Relaxed point defects in InVO4 (Cmcm)

Each is one defect in a periodic cell, named by the atoms that it adds and removes. Nearby atoms may have rearranged, and its site needn't be the most stable one. Unless it was free, the lattice is the bulk crystal's, which may come from another functional.

One O vacancy (In16O63V16), relaxed in r2SCAN+U:
95
Lattice="-11.4931 0 0 5.7466 -8.522 6.6472 0 17.044 0" pbc="T T T"
In 0 0.365 0.071
O -5.747 2.094 0.298
O -8.632 6.348 0.282
O -2.861 6.348 0.282
O -5.747 10.61 0.283
O 0 10.617 0.284
O -8.613 14.89 0.302
O -2.88 14.89 0.302
O -10.028 3.904 1.606
O -1.465 3.904 1.606
O -7.228 4.035 1.646
O -4.265 4.035 1.646
V -8.625 7.303 1.642
V -2.868 7.303 1.642
O -7.15 8.284 1.649
O -4.344 8.284 1.649
O -1.398 8.291 1.647
O 1.398 8.291 1.647
V -5.747 11.573 1.635
V 0 11.572 1.643
O -10.02 12.559 1.643
O -7.222 12.555 1.633
O -4.271 12.555 1.633
O -1.473 12.559 1.643
V -8.612 -1.213 1.669
V -2.881 -1.213 1.669
O -7.136 -0.222 1.657
O -4.357 -0.222 1.657
O -1.422 -0.228 1.707
O 1.422 -0.228 1.707
V 0 2.958 1.66
V -5.747 3.053 1.651
O -8.604 -2.175 3.027
O -2.889 -2.175 3.027
O 0 2.041 3.009
O -5.747 2.109 3.014
O -8.644 6.336 2.991
O -2.849 6.336 2.991
O -5.747 10.627 2.999
O 0 10.616 3
In 0 -0.095 3.332
In -5.747 -0.011 3.313
In -8.592 4.238 3.321
In -2.901 4.238 3.321
In -5.747 8.517 3.323
In 0 8.505 3.314
In -8.614 12.765 3.298
In -2.879 12.765 3.298
O 0 -2.191 3.596
O -5.747 -2.127 3.617
O -2.88 2.135 3.617
O 2.88 2.135 3.617
O -5.747 6.42 3.576
O 0 6.388 3.596
O -2.849 10.663 3.597
O 2.849 10.663 3.597
O -4.279 -4.078 4.974
O -1.476 -4.091 4.971
O 1.476 -4.091 4.971
O 4.279 -4.078 4.974
V -5.747 -3.08 4.973
V 0 -3.114 4.974
O -7.144 0.198 4.976
O -4.349 0.198 4.976
O -1.397 0.186 4.982
O 1.397 0.186 4.982
V -2.871 1.178 4.976
V 2.871 1.178 4.976
O -1.477 4.445 4.952
O 1.477 4.445 4.952
O -4.276 4.539 5.002
O 4.276 4.539 5.002
V 0 5.428 4.951
V -5.747 5.562 5.004
O -1.393 8.712 4.976
O 1.393 8.712 4.976
O -7.141 8.787 4.966
O -4.353 8.787 4.966
V -2.861 9.712 4.959
V 2.861 9.712 4.959
O -2.906 -6.381 6.329
O 2.906 -6.381 6.329
O -5.747 -2.129 6.334
O 0 -2.14 6.318
O -2.875 2.141 6.325
O 2.875 2.141 6.325
O 0 6.378 6.312
O -5.747 6.622 6.263
In -2.86 -4.277 6.621
In 2.86 -4.277 6.621
In -5.747 -0.014 6.634
In 0 -0.026 6.643
In -2.879 4.264 6.627
In 2.879 4.264 6.627
In 0 8.49 6.639
